Relaxed structures: amorphous Ni79Si21

A learned potential made each cell by melting and quenching, and DFT then relaxed it at 0 K.

A cell of the glass, with its volume free (Ni79Si21), relaxed in r2SCAN:
100
Lattice="10.244 0 0 0 10.244 0 0 0 10.244" pbc="T T T"
Ni 7.709 3.329 0.155
Ni 5.505 9.327 0.223
Ni 9.583 1.599 0.292
Si 7.623 8.533 0.286
Ni 3.005 9.306 0.255
Ni 3.496 5.756 0.424
Ni 1.445 2.611 0.49
Si 5.731 4.453 0.457
Ni 5.115 1.471 0.723
Ni 1.586 7.222 0.733
Ni 1.43 4.857 0.765
Ni 7.604 5.973 0.865
Si 2.917 1.147 1.144
Ni 3.75 3.503 1.084
Ni 0.838 9.873 1.17
Si 4.116 7.65 1.375
Ni 9.745 3.693 1.512
Si 9.944 5.988 1.619
Ni 8.748 10.102 1.793
Si 8.081 2.066 1.988
Ni 6.338 8.059 2.2
Ni 5.247 5.731 2.276
Ni 8.801 7.763 2.266
Ni 4.306 9.799 2.313
Ni 6.518 0.471 2.4
Ni 6.113 3.224 2.351
Ni 2.305 8.523 2.472
Ni 0.159 1.64 2.605
Ni 2.002 3.238 2.793
Ni 2.665 5.85 2.767
Ni 4.191 1.886 3
Si 7.367 6.123 3.067
Ni 2.177 0.569 3.202
Si 0.079 9.512 3.326
Ni 8.35 3.877 3.408
Si 4.065 4.139 3.444
Ni 0.334 4.953 3.53
Ni 0.624 7.261 3.499
Ni 4.188 7.675 3.696
Si 5.75 9.263 4.04
Ni 8.62 1.432 4.146
Ni 7.979 9.161 4.096
Ni 6.371 4.73 4.436
Si 0.493 2.937 4.57
Ni 8.775 6.66 4.652
Ni 2.066 8.934 4.719
Ni 4.056 0.18 4.762
Ni 6.364 1.112 4.756
Si 2.511 6.781 4.943
Ni 6.3 7.24 4.88
Ni 2.242 4.539 4.963
Ni 0.569 0.692 5.068
Ni 2.657 2.139 5.053
Ni 4.955 2.892 5.071
Ni 4.443 5.595 5.337
Ni 10.004 8.624 5.436
Si 7.462 3.025 5.49
Ni 9.236 4.468 5.564
Ni 0.559 6.355 5.923
Ni 8.464 0.117 6.176
Ni 4.091 8.035 6.198
Si 2.44 0.119 6.339
Ni 6.014 9.577 6.282
Ni 9.614 2.234 6.447
Si 7.845 8.124 6.351
Ni 7.327 5.795 6.503
Ni 4.36 1.387 6.886
Ni 3.43 3.587 6.903
Ni 5.821 3.976 6.915
Ni 0.965 4.231 7
Ni 1.796 8.148 7.032
Ni 2.851 5.894 7.125
Ni 6.844 1.566 7.189
Ni 1.754 1.975 7.363
Si 5.228 6.307 7.444
Ni 0.309 10.18 7.384
Si 9.335 5.612 7.612
Ni 9.73 7.887 7.71
Ni 8.168 3.569 7.769
Ni 5.398 8.388 8.247
Ni 3.388 9.758 8.226
Ni 7.454 9.585 8.263
Si 8.804 1.283 8.387
Ni 7.607 7.214 8.571
Si 5.395 0.525 8.726
Ni 1.076 6.165 8.747
Ni 0.073 2.985 8.806
Ni 4.386 4.676 8.817
Ni 6.836 5.066 8.86
Ni 3.327 7.403 8.944
Ni 5.833 2.755 9.001
Si 2.204 4.068 8.954
Ni 3.46 2.081 9.182
Si 1.211 8.613 9.19
Ni 1.426 0.701 9.357
Ni 9.462 9.689 9.615
Ni 9.324 4.962 9.733
Ni 5.591 6.834 10.057
Ni 9.565 7.362 10.1
Ni 7.299 0.817 10.202

A cell of the glass, with its volume free (Ni79Si21), relaxed in r2SCAN:
100
Lattice="10.2471 0 0 0 10.2471 0 0 0 10.2471" pbc="T T T"
Ni 10.07 4.041 0.338
Ni 1.094 2.024 0.447
Si 3.824 6.522 0.38
Ni 1.4 9.779 0.364
Ni 9.361 0.189 0.555
Ni 7.154 1.314 0.573
Ni 2.134 4.928 0.596
Ni 6.159 5.718 0.574
Ni 5.464 8.017 0.601
Si 7.27 9.346 0.687
Ni 1.854 7.448 0.82
Si 3.566 2.924 0.898
Ni 8.073 7.197 1.15
Ni 5.893 3.411 1.257
Si 3.721 9.525 1.305
Ni 5.032 1.116 1.561
Ni 8.969 2.24 1.864
Ni 8.135 4.797 1.855
Ni 0.195 6 1.947
Ni 9.929 8.442 1.99
Ni 4.254 5.074 2.109
Ni 2.505 1.152 2.195
Si 0.262 0.497 2.463
Ni 3.981 7.65 2.473
Ni 2.152 3.624 2.61
Si 10.18 3.866 2.642
Ni 5.932 9.259 2.576
Ni 8.092 10.223 2.594
Ni 1.903 8.996 2.652
Ni 6.222 6.753 2.776
Ni 4.527 2.87 3.124
Ni 2.267 6.131 3.117
Ni 6.812 2.049 3.183
Si 6.372 4.492 3.249
Ni 8.66 6.437 3.471
Ni 4.019 10.171 3.636
Si 0.641 7.496 4.036
Si 7.473 8.218 4.103
Ni 9.166 1.398 4.222
Ni 8.399 3.815 4.194
Si 4.321 6.173 4.191
Si 2.919 1.994 4.292
Ni 9.506 9.299 4.311
Ni 1.484 0.275 4.411
Ni 0.374 5.21 4.375
Ni 6.778 0.03 4.644
Ni 0.811 2.778 4.576
Ni 2.814 8.188 4.673
Ni 2.769 4.334 4.812
Ni 5.243 8.345 4.778
Ni 5.109 4.173 5.116
Ni 6.711 6.158 5.127
Ni 4.97 1.645 5.234
Si 7.265 2.015 5.537
Ni 9.146 7.302 5.628
Ni 1.854 6.412 5.878
Ni 3.449 10.123 5.946
Si 9.148 5.068 6.02
Si 0.594 0.991 6.323
Ni 9.31 2.668 6.349
Ni 4.192 6.811 6.31
Ni 0.757 8.899 6.256
Ni 8.649 0.173 6.404
Ni 7.25 4.024 6.433
Ni 2.663 2.25 6.491
Ni 1.012 4.194 6.543
Ni 7.065 8.453 6.457
Ni 6.235 0.499 7.025
Si 5.568 5.339 7.015
Ni 3.34 4.636 7.177
Si 2.733 8.262 7.152
Ni 5.121 2.981 7.253
Ni 7.749 6.247 7.459
Ni 0.169 6.345 7.505
Ni 4.942 8.848 7.468
Ni 9.07 8.36 7.726
Si 4.213 0.975 7.854
Ni 2.13 0.172 8.013
Ni 7.488 2.236 8.061
Ni 0.712 2.379 8.181
Ni 9.197 4.238 8.25
Ni 10.098 0.14 8.453
Si 1.297 4.547 8.743
Ni 6.46 4.468 8.75
Ni 2.587 6.401 8.661
Ni 5.094 6.759 8.694
Ni 1.099 8.292 8.73
Ni 2.934 2.862 8.845
Ni 7.801 10.19 8.802
Ni 7.15 7.902 9.12
Ni 3.455 8.626 9.427
Si 9.225 1.995 9.523
Ni 5.355 2.25 9.491
Ni 5.484 10.071 9.541
Ni 4.297 4.558 9.645
Si 8.16 5.722 9.699
Ni 0.103 6.298 9.862
Si 9.461 8.389 9.935
Ni 3.296 0.875 10.033
Ni 7.798 3.472 10.21

A cell of the glass, with its volume free (Ni79Si21), relaxed in r2SCAN:
100
Lattice="10.2536 0 0 0 10.2536 0 0 0 10.2536" pbc="T T T"
Ni 6.123 3.861 0.111
Ni 8.588 7.422 0.286
Ni 2.799 1.575 0.416
Ni 8.784 10.061 0.449
Ni 4.09 7.442 0.602
Ni 4.694 9.931 0.638
Ni 0.389 5.806 0.662
Ni 1.882 3.893 0.805
Ni 0.482 8.459 0.942
Ni 10.209 1.802 1.013
Si 6.086 6.204 0.993
Ni 8.173 5.128 1.066
Si 4.315 2.98 1.317
Ni 6.067 1.593 1.537
Ni 6.832 8.74 1.453
Si 1.652 0.137 1.628
Ni 4.022 5.216 1.626
Ni 8.132 2.837 1.799
Ni 2.183 6.911 1.845
Si 10.204 3.997 2.126
Ni 3.25 8.95 2.307
Si 8.878 8.542 2.415
Ni 6.054 4.159 2.542
Ni 3.849 1.135 2.612
Ni 1.626 2.345 2.589
Ni 10.047 0.204 2.814
Ni 7.749 0.59 2.834
Ni 9.94 6.476 2.8
Ni 7.415 6.696 2.779
Ni 5.062 7.387 2.792
Si 5.494 9.869 2.764
Ni 1.845 4.995 3.055
Ni 1.112 8.454 3.263
Ni 3.619 3.454 3.446
Ni 8.436 4.631 3.43
Ni 9.562 2.392 3.776
Ni 2.03 0.369 3.948
Si 7.314 2.731 3.966
Si 4.388 5.478 4.046
Ni 7.061 8.812 4.005
Ni 5.74 1.217 4.4
Ni 3.004 7.225 4.356
Ni 4.122 9.44 4.462
Ni 9.451 8.919 4.643
Ni 0.185 4.595 4.658
Ni 6.532 5.113 4.685
Si 0.7 6.829 4.841
Ni 8.564 6.691 4.922
Si 3.655 1.76 4.958
Ni 1.542 2.55 4.968
Si 0.087 0.682 5.129
Ni 5.647 7.273 5.109
Ni 7.942 0.64 5.302
Ni 2.461 4.84 5.431
Ni 1.498 9.021 5.55
Ni 4.786 3.69 5.611
Ni 8.462 4.49 5.878
Ni 6.912 2.787 6.198
Si 7.783 8.58 6.199
Ni 5.847 9.648 6.161
Ni 9.289 2.348 6.417
Si 3.912 8.274 6.404
Ni 3.204 0.183 6.46
Ni 4.189 5.951 6.571
Ni 2.021 6.98 6.652
Si 0.918 3.588 6.844
Ni 9.996 7.931 6.87
Ni 5.081 1.52 6.96
Ni 6.324 5.121 7.003
Ni 0.065 5.586 6.971
Ni 1.158 1.255 7.116
Ni 3.082 2.847 7.118
Ni 8.119 6.523 7.234
Ni 9.448 10.206 7.23
Ni 5.873 7.468 7.476
Ni 7.271 0.883 7.756
Ni 1.748 9.125 7.899
Ni 2.34 5.033 8.006
Si 5.542 3.433 8.115
Ni 8.053 3.777 8.196
Ni 4.708 9.64 8.361
Ni 3.482 7.485 8.516
Ni 7.814 8.743 8.455
Si 2.986 0.922 8.572
Si 9.475 1.843 8.649
Ni 1.018 6.983 8.885
Ni 1.375 2.811 8.986
Ni 4.789 5.631 9.054
Si 9.326 5.689 9.06
Si 9.953 8.786 9.076
Ni 7.097 5.88 9.221
Ni 0.787 0.44 9.535
Ni 5.117 1.639 9.467
Ni 3.657 3.594 9.457
Ni 5.961 7.957 9.691
Si 6.66 10.204 9.818
Ni 7.665 2.012 9.934
Ni 9.623 3.696 10.061
Si 2.631 5.852 10.103
Ni 2.609 9.185 10.108

A cell of the glass, with its volume free (Ni79Si21), relaxed in r2SCAN:
100
Lattice="10.2522 0 0 0 10.2522 0 0 0 10.2522" pbc="T T T"
Ni 3.397 2.299 0.133
Ni 5.666 2.755 0.122
Ni 0.77 6.329 0.178
Ni 10.084 4.009 0.294
Ni 8.606 5.963 0.295
Ni 3.116 6.707 0.554
Ni 7.363 8.343 0.638
Ni 7.69 1.487 0.773
Si 6.349 4.721 1.028
Ni 1.611 8.742 0.984
Ni 9.56 10.133 1.054
Ni 1.698 0.791 1.151
Ni 4.322 0.406 1.301
Ni 5.499 6.731 1.326
Si 9.81 2.13 1.541
Ni 9.619 7.736 1.614
Ni 1.571 3.075 1.791
Ni 8.147 3.815 2.015
Ni 4.107 3.87 1.994
Si 2.01 5.284 2.022
Ni 3.828 8.433 2.036
Si 6.46 10.143 1.967
Ni 6.102 2.155 2.349
Ni 9.988 5.499 2.288
Ni 7.632 6.574 2.435
Si 3.318 1.846 2.72
Ni 3.927 6.139 2.917
Ni 1.689 7.327 2.956
Ni 8.128 9.072 2.982
Si 0.306 9.284 3.006
Ni 8.454 1.273 3.107
Ni 5.898 8.186 3.191
Ni 6.117 4.76 3.29
Ni 2.451 9.874 3.27
Ni 0.731 1.269 3.463
Ni 9.893 3.439 3.618
Ni 4.801 0.096 3.698
Ni 2.243 3.884 3.888
Ni 9.554 7.428 4.023
Si 7.504 3.073 4.211
Ni 8.392 5.23 4.228
Si 3.684 8.09 4.266
Ni 5.245 2.426 4.369
Ni 0.577 5.545 4.5
Ni 4.274 4.425 4.718
Ni 7.022 0.391 4.792
Si 7.379 7.389 4.753
Ni 2.978 1.757 4.937
Ni 5.247 6.503 4.923
Ni 9.38 9.773 4.89
Ni 2.726 6.119 4.992
Ni 1.301 8.308 5.202
Si 0.965 2.666 5.326
Ni 9.065 1.876 5.464
Ni 5.584 8.821 5.632
Ni 3.257 9.799 5.609
Ni 6.662 4.701 5.861
Ni 0.971 0.463 5.974
Si 4.992 0.825 6.048
Ni 9.762 4.254 6.063
Ni 6.725 2.333 6.291
Ni 9.028 6.54 6.282
Ni 4.396 3.004 6.499
Ni 2.178 4.164 6.48
Ni 8.014 8.725 6.511
Si 1.042 6.377 6.646
Ni 3.275 7.576 6.721
Ni 4.408 5.367 6.972
Ni 6.364 6.898 7.015
Si 9.227 0.474 7.197
Ni 6.744 0.196 7.371
Ni 0.056 8.518 7.395
Si 2.166 9.505 7.448
Ni 0.38 2.406 7.517
Ni 2.608 1.561 7.564
Ni 8.444 3.164 7.588
Si 7.846 5.282 7.83
Ni 4.531 9.37 7.829
Ni 5.989 3.9 8.163
Ni 4.851 1.561 8.377
Si 3.5 3.605 8.417
Ni 10.08 5.183 8.355
Ni 2.389 5.761 8.352
Si 4.339 6.932 8.632
Ni 8.488 7.344 8.576
Si 6.567 8.519 8.644
Si 7.091 1.881 8.816
Ni 0.738 0.143 8.982
Ni 2.082 8.014 9.02
Ni 8.452 9.842 9.096
Ni 6.435 6.251 9.397
Ni 3.118 0.007 9.545
Ni 9.358 1.857 9.458
Si 1.311 2.322 9.614
Ni 7.836 3.859 9.784
Si 10.109 8.356 9.761
Ni 6.063 0.137 9.881
Ni 4.479 4.931 9.933
Ni 2.145 4.377 10.14
Ni 4.746 8.479 10.145

A cell of the glass, with its volume free (Ni79Si21), relaxed in r2SCAN:
100
Lattice="10.2548 0 0 0 10.2548 0 0 0 10.2548" pbc="T T T"
Ni 6.456 4.81 0.059
Ni 8.179 0.962 0.335
Ni 8.598 3.679 0.263
Ni 4.324 1.258 0.432
Si 6.414 2.559 0.523
Ni 5.41 9.219 0.659
Ni 2.646 9.546 0.734
Ni 4.32 3.811 0.85
Ni 0.174 5.468 0.848
Ni 6.7 7.162 0.919
Ni 9.359 7.758 1.005
Ni 0.067 2.283 1.058
Si 4.621 6.007 1.083
Ni 10.229 0.004 1.63
Si 7.785 9.308 1.594
Si 8.223 5.537 1.668
Ni 2.338 1.54 1.78
Ni 1.884 3.857 1.752
Ni 6.314 0.846 1.993
Ni 2.193 6.277 2.036
Si 1.217 8.292 2.018
Ni 3.854 7.945 2.181
Ni 8.133 2.39 2.313
Si 4.085 0.023 2.393
Ni 6.336 4.143 2.41
Ni 4.559 2.342 2.627
Ni 9.886 3.946 2.781
Ni 5.689 6.475 3.023
Ni 7.828 7.406 2.992
Ni 3.896 4.709 3.059
Ni 9.974 6.304 3.133
Ni 5.997 8.961 3.136
Si 0.494 1.675 3.179
Ni 9.703 8.706 3.319
Ni 1.81 10.066 3.461
Ni 8.124 0.242 3.558
Ni 2.471 2.857 3.932
Si 7.892 4.095 4.001
Ni 1.571 5.06 3.981
Si 3.712 6.629 4.244
Ni 1.619 7.667 4.231
Ni 6.597 2.053 4.279
Ni 3.803 8.948 4.338
Ni 4.087 0.972 4.529
Ni 9.13 2.227 4.556
Si 4.711 3.141 4.729
Ni 5.798 5.045 4.896
Ni 7.817 6.191 5.014
Ni 7.825 8.638 5.093
Si 6.025 10.118 5.116
Si 9.844 7.294 5.231
Ni 5.611 7.695 5.23
Ni 9.721 4.672 5.267
Ni 10.014 9.787 5.287
Ni 1.17 1.456 5.399
Ni 3.42 4.812 5.566
Si 2.031 9.642 5.845
Si 1.41 3.654 5.977
Ni 7.987 0.779 6.054
Ni 7.518 3.562 6.161
Ni 1.35 5.912 6.245
Ni 3.132 7.657 6.25
Ni 3.342 2.31 6.336
Ni 4.145 9.911 6.591
Ni 5.726 1.562 6.769
Ni 9.664 2.573 6.791
Ni 5.191 3.86 6.92
Ni 4.871 6.231 6.944
Si 7.028 7.204 6.949
Ni 9.081 6.266 7.127
Ni 0.797 8.028 7.083
Ni 8.817 8.838 7.245
Ni 6.438 9.368 7.299
Ni 0.439 0.269 7.466
Ni 1.535 2.268 7.816
Ni 2.777 4.311 7.87
Ni 6.876 5.153 7.933
Si 9.038 4.218 8.211
Si 2.686 6.651 8.172
Si 8.188 0.468 8.281
Ni 3.622 1.118 8.393
Ni 2.398 9.179 8.424
Ni 7.374 2.656 8.456
Ni 0.614 5.792 8.613
Si 4.625 9.286 8.775
Ni 5.931 7.332 8.913
Si 9.673 7.67 8.949
Ni 9.707 1.907 9.03
Ni 5.005 2.945 8.973
Ni 4.58 5.338 9.046
Ni 6.104 0.696 9.197
Ni 0.747 3.727 9.605
Ni 8.394 6.036 9.623
Ni 7.663 8.845 9.579
Ni 10.003 9.726 9.58
Ni 1.575 0.966 9.795
Si 2.791 2.873 9.812
Ni 3.728 7.568 9.976
Ni 1.349 7.588 10.13
Ni 2.499 5.314 10.152

A cell of the glass, with its volume free (Ni79Si21), relaxed in r2SCAN:
100
Lattice="10.2569 0 0 0 10.2569 0 0 0 10.2569" pbc="T T T"
Ni 0.592 2.69 0.19
Ni 8.79 6.989 0.393
Ni 2.829 3.811 0.497
Ni 6.346 7.051 0.472
Si 2.664 1.532 0.561
Ni 10.204 5.036 0.592
Si 7.295 4.864 0.982
Ni 10.096 8.994 1.006
Ni 5.706 9.245 1.047
Si 9.393 0.97 1.18
Ni 8.718 3.177 1.184
Ni 4.638 1.006 1.434
Ni 5.56 3.149 1.527
Ni 2.718 9.596 1.479
Ni 1.453 7.199 1.566
Ni 4.001 7.421 1.65
Ni 7.213 1.203 1.806
Si 7.677 8.396 2.019
Si 2.837 5.427 2.111
Ni 1.126 1.101 2.213
Ni 5.349 5.441 2.164
Ni 1.159 3.811 2.308
Ni 3.308 2.597 2.589
Ni 7.575 6.238 2.656
Ni 9.642 7.403 2.834
Ni 9.375 4.848 2.903
Si 4.506 9.578 2.949
Si 0.916 9.179 2.953
Ni 8.974 9.959 3.041
Ni 7.221 3.641 3.142
Ni 9.57 2.401 3.241
Ni 5.761 7.668 3.213
Ni 5.492 1.637 3.606
Ni 2.736 8.189 3.584
Ni 6.658 9.821 3.667
Si 4.94 3.878 3.77
Ni 1.236 6.156 3.758
Ni 2.816 0.35 4.026
Ni 4.044 6.217 3.951
Si 1.589 2.316 4.105
Ni 2.645 4.348 4.218
Ni 7.809 1.562 4.404
Ni 7.822 7.849 4.493
Ni 0.32 0.49 4.6
Ni 6.34 5.559 4.577
Ni 0.37 4.025 4.788
Si 9.211 6.133 4.839
Ni 0.479 8.187 4.972
Ni 3.74 2.347 5.073
Ni 4.596 8.938 5.135
Ni 8.346 4.012 5.269
Si 8.427 9.864 5.434
Ni 6.164 3.018 5.638
Ni 2.732 7.12 5.637
Ni 6.237 0.514 5.875
Ni 4.302 4.708 5.853
Si 2.254 9.385 5.86
Si 5.02 6.823 6.11
Ni 0.77 5.913 6.236
Ni 1.734 1.538 6.292
Ni 6.581 8.422 6.481
Ni 2.201 3.872 6.625
Ni 7.407 6.008 6.638
Ni 9.055 7.845 6.621
Ni 4.025 0.443 6.723
Ni 8.782 1.918 6.689
Ni 0.022 9.943 6.793
Si 10.17 3.928 6.959
Ni 4.268 2.627 7.257
Si 7.565 3.728 7.437
Ni 1.292 7.844 7.459
Ni 3.857 8.47 7.53
Ni 3.191 6.158 7.677
Ni 8.035 9.991 7.716
Ni 5.577 4.555 7.767
Ni 6.368 1.68 7.88
Ni 2.046 10.118 8
Si 0.219 1.533 8.157
Ni 9.531 6.051 8.16
Ni 5.611 6.874 8.331
Si 3.459 4.235 8.627
Si 7.733 7.729 8.559
Ni 5.933 9.35 8.635
Ni 2.318 2.215 8.66
Ni 1.239 4.682 8.781
Ni 9.848 8.678 8.878
Ni 9.246 3.659 8.953
Ni 7.44 5.467 9.094
Ni 3.916 0.115 9.424
Ni 8.555 1.39 9.423
Ni 4.608 2.496 9.636
Ni 6.933 3.171 9.724
Si 0.726 6.81 9.664
Ni 2.118 8.512 9.718
Si 4.333 8.046 9.783
Ni 0.869 0.363 9.973
Si 6.243 0.887 10.012
Ni 5.13 4.968 10.081
Ni 2.917 6.162 10.097
Ni 7.906 9.421 10.24
